Relaxed surfaces of CaO2 (C2/c)

Miller indices refer to the conventional cell with roughly a = 7.0 Å, b = 3.6 Å, c = 6.8 Å, beta = 117.8°. A slab's termination, or an adsorbate's site, needn't be the most stable one. Unless it was free, the lattice is the bulk crystal's, which may come from another functional.

A (10-1) slab (10 Ca and 20 O atoms), relaxed in r2SCAN+rVV10:
30
Lattice="3.6156 0 0 0 7.0419 0 0 0 27.9247" pbc="T T F"
O 0.524 2.403 7.476
O 1.284 5.924 7.476
Ca 2.314 0.934 8.097
Ca 3.109 4.455 8.097
O 1.255 2.976 8.654
O 0.553 6.496 8.654
O 2.327 0.731 10.458
O 3.096 4.252 10.458
Ca 1.286 2.799 11.019
Ca 0.522 6.32 11.019
O 3.094 1.346 11.578
O 2.33 4.867 11.578
O 1.286 2.6 13.4
O 0.522 6.121 13.4
Ca 3.094 1.145 13.962
Ca 2.329 4.666 13.962
O 0.522 3.21 14.525
O 1.286 6.731 14.525
O 3.094 0.944 16.347
O 2.33 4.465 16.347
Ca 0.522 3.011 16.906
Ca 1.286 6.532 16.906
O 2.327 1.558 17.467
O 3.096 5.079 17.467
O 0.553 2.835 19.27
O 1.255 6.356 19.27
Ca 2.314 1.355 19.828
Ca 3.109 4.876 19.828
O 1.284 3.407 20.449
O 0.524 6.928 20.449
